Relaxed structures: Immm CsO(011) on P-3m1 Nd2O2S(0001)

4 cells of CsO(011) on 6 of Nd2O2S(0001), with [31-1] along [11-20]; the film is strained by +1.0% and −4.3% in the plane and +3.3% along its normal. The learned potential PET-MAD placed the film on the substrate, for up to three pairs of terminations. DFT then relaxed up to 6 Å on each side of the interface, with the rest of the substrate held and the rest of the film rigid, and the same atoms of each slab alone.

The interface (32 Cs, 36 Nd, 68 O and 18 S atoms), relaxed in r2SCAN+rVV10:
154
Lattice="-7.9152 0 0 1.9788 -10.2821 0 0 0 53.76" pbc="T T F"
O -5.941 -8 6.954
O -1.983 -8 6.954
O -3.962 -4.573 6.954
O -0.005 -4.573 6.954
O -5.941 -1.145 6.954
O -1.983 -1.145 6.954
Nd -3.963 -9.143 7.552
Nd -0.006 -9.143 7.552
Nd -5.942 -5.715 7.552
Nd -1.984 -5.715 7.552
Nd -3.963 -2.288 7.552
Nd -0.005 -2.288 7.552
S -1.983 -10.281 9.545
S 1.975 -10.281 9.545
S -3.961 -6.853 9.545
S -0.004 -6.853 9.545
S -5.94 -3.426 9.545
S -1.983 -3.426 9.545
Nd -5.943 -8 11.524
Nd -1.986 -8 11.524
Nd -3.965 -4.573 11.524
Nd -0.007 -4.573 11.524
Nd -5.943 -1.145 11.524
Nd -1.986 -1.145 11.524
O -3.958 -9.14 12.197
O 0 -9.14 12.197
O -5.936 -5.712 12.197
O -1.979 -5.712 12.197
O -3.958 -2.285 12.197
O 0 -2.285 12.197
O -5.936 -7.997 13.954
O -1.979 -7.997 13.954
O -3.958 -4.57 13.954
O 0 -4.57 13.954
O -5.936 -1.143 13.954
O -1.979 -1.143 13.954
Nd -3.958 -9.14 14.57
Nd 0 -9.14 14.57
Nd -5.936 -5.712 14.57
Nd -1.979 -5.712 14.57
Nd -3.958 -2.285 14.57
Nd 0 -2.285 14.57
S -3.958 -6.855 16.48
S 0 -6.855 16.48
S -5.936 -3.427 16.48
S -1.979 -3.427 16.48
S -3.958 0 16.48
S 0 0 16.48
Nd -5.936 -7.997 18.389
Nd -1.979 -7.997 18.389
Nd -3.958 -4.57 18.389
Nd 0 -4.57 18.389
Nd -5.936 -1.143 18.389
Nd -1.979 -1.143 18.389
O -3.958 -9.14 19.005
O 0 -9.14 19.005
O -5.936 -5.712 19.005
O -1.979 -5.712 19.005
O -3.958 -2.285 19.005
O 0 -2.285 19.005
O -5.936 -7.997 20.762
O -1.979 -7.997 20.762
O -3.958 -4.57 20.762
O 0 -4.57 20.762
O -5.936 -1.143 20.762
O -1.979 -1.143 20.762
Nd -3.958 -9.14 21.38
Nd 0.001 -9.14 21.38
Nd -5.937 -5.71 21.381
Nd -1.979 -5.712 21.378
Nd -3.96 -2.285 21.381
Nd 0.002 -2.284 21.382
S -3.96 -6.854 23.303
S -0.001 -6.853 23.298
S -5.934 -3.422 23.312
S -1.982 -3.431 23.301
S -7.903 0.001 23.305
S -3.964 -0.006 23.304
Nd -5.942 -7.982 25.217
Nd -1.978 -8.015 25.206
Nd -3.955 -4.578 25.235
Nd -0.015 -4.563 25.22
Nd -1.964 -1.142 25.194
Nd -5.927 -1.147 25.272
O -3.963 -9.132 25.839
O 0.009 -9.145 25.807
O -5.956 -5.695 25.826
O -1.979 -5.734 25.819
O -3.939 -2.296 25.841
O 0.002 -2.278 25.83
Cs -5.285 -9.154 29.018
Cs -1.766 -6.616 29.038
Cs -6.264 -4.018 28.952
Cs -2.766 -1.426 28.993
O -5.631 -1.187 29.743
O -4.63 -6.345 29.799
O -1.16 -3.78 29.791
O -0.175 -8.929 29.897
O -4.962 -2.094 30.712
O -3.983 -7.228 30.807
O -0.514 -4.668 30.795
O 0.472 -9.822 30.896
Cs -3.37 -4.407 31.536
Cs -2.396 -9.575 31.57
Cs 1.103 -6.978 31.584
Cs 0.119 -1.863 31.551
Cs 0.518 -9.799 34.084
Cs -3.935 -7.228 34.084
Cs -0.472 -4.658 34.084
Cs -4.924 -2.087 34.084
O -2.29 -9.576 34.783
O 1.173 -7.006 34.783
O -3.28 -4.435 34.783
O 0.183 -1.864 34.783
O -6.152 -7.822 35.9
O -2.689 -5.252 35.9
O -7.142 -2.681 35.9
O -3.679 -0.111 35.9
Cs -4.516 -10.17 36.596
Cs -1.053 -7.6 36.596
Cs -5.505 -5.029 36.596
Cs -2.042 -2.459 36.596
Cs -6.095 -7.905 39.101
Cs -2.632 -5.335 39.101
Cs -7.085 -2.764 39.101
Cs -3.622 -0.193 39.101
O -4.451 -10.253 39.799
O -0.988 -7.683 39.799
O -5.441 -5.112 39.799
O -1.978 -2.542 39.799
O -0.398 -8.499 40.917
O -4.85 -5.928 40.917
O -1.387 -3.358 40.917
O -5.84 -0.787 40.917
Cs -3.214 -8.277 41.612
Cs 0.249 -5.706 41.612
Cs -4.203 -3.136 41.612
Cs -0.74 -0.565 41.612
Cs -0.339 -8.548 44.138
Cs -4.791 -5.978 44.138
Cs -1.328 -3.407 44.138
Cs -5.781 -0.837 44.138
O -3.169 -8.333 44.845
O 0.294 -5.762 44.845
O -4.158 -3.192 44.845
O -0.695 -0.621 44.845
O -2.548 -9.178 45.923
O 0.915 -6.607 45.923
O -3.538 -4.037 45.923
O -0.075 -1.466 45.923
Cs -5.356 -8.975 46.706
Cs -1.893 -6.404 46.706
Cs -6.345 -3.834 46.706
Cs -2.882 -1.263 46.706

The strained slab of Immm CsO(011) alone (32 Cs and 32 O atoms), relaxed in r2SCAN+rVV10:
64
Lattice="-7.9152 0 0 1.9788 -10.2821 0 0 0 32" pbc="T T F"
Cs -5.253 -9.138 7.162
Cs -1.788 -6.568 7.165
Cs -6.243 -3.998 7.16
Cs -2.776 -1.429 7.162
O -5.604 -1.202 7.95
O -0.163 -8.912 7.955
O -4.616 -6.343 7.952
O -1.153 -3.771 7.955
O 0.491 -9.807 8.957
O -3.962 -7.237 8.955
O -0.499 -4.665 8.957
O -4.951 -2.097 8.952
Cs -2.353 -9.566 9.726
Cs 1.111 -6.994 9.729
Cs -3.345 -4.424 9.727
Cs 0.122 -1.852 9.729
Cs 0.536 -9.809 12.248
Cs -3.916 -7.238 12.248
Cs -0.453 -4.668 12.248
Cs -4.905 -2.097 12.248
O -2.272 -9.586 12.946
O 1.191 -7.016 12.946
O -3.261 -4.445 12.946
O 0.202 -1.875 12.946
O -6.134 -7.832 14.063
O -2.671 -5.262 14.063
O -7.123 -2.691 14.063
O -3.66 -0.121 14.063
Cs -4.497 -10.181 14.759
Cs -1.034 -7.61 14.759
Cs -5.486 -5.04 14.759
Cs -2.023 -2.469 14.759
Cs -6.077 -7.915 17.264
Cs -2.614 -5.345 17.264
Cs -7.066 -2.774 17.264
Cs -3.603 -0.204 17.264
O -4.432 -10.263 17.962
O -0.969 -7.693 17.962
O -5.422 -5.122 17.962
O -1.959 -2.552 17.962
O -0.379 -8.509 19.08
O -4.831 -5.939 19.08
O -1.368 -3.368 19.08
O -5.821 -0.798 19.08
Cs -3.195 -8.287 19.776
Cs 0.268 -5.716 19.776
Cs -4.184 -3.146 19.776
Cs -0.721 -0.575 19.776
Cs -0.32 -8.558 22.301
Cs -4.773 -5.988 22.301
Cs -1.31 -3.417 22.301
Cs -5.762 -0.847 22.301
O -3.15 -8.343 23.008
O 0.313 -5.773 23.008
O -4.139 -3.202 23.008
O -0.677 -0.631 23.008
O -2.529 -9.188 24.086
O 0.934 -6.617 24.086
O -3.519 -4.047 24.086
O -0.056 -1.476 24.086
Cs -5.337 -8.985 24.87
Cs -1.874 -6.415 24.87
Cs -6.326 -3.844 24.87
Cs -2.864 -1.274 24.87
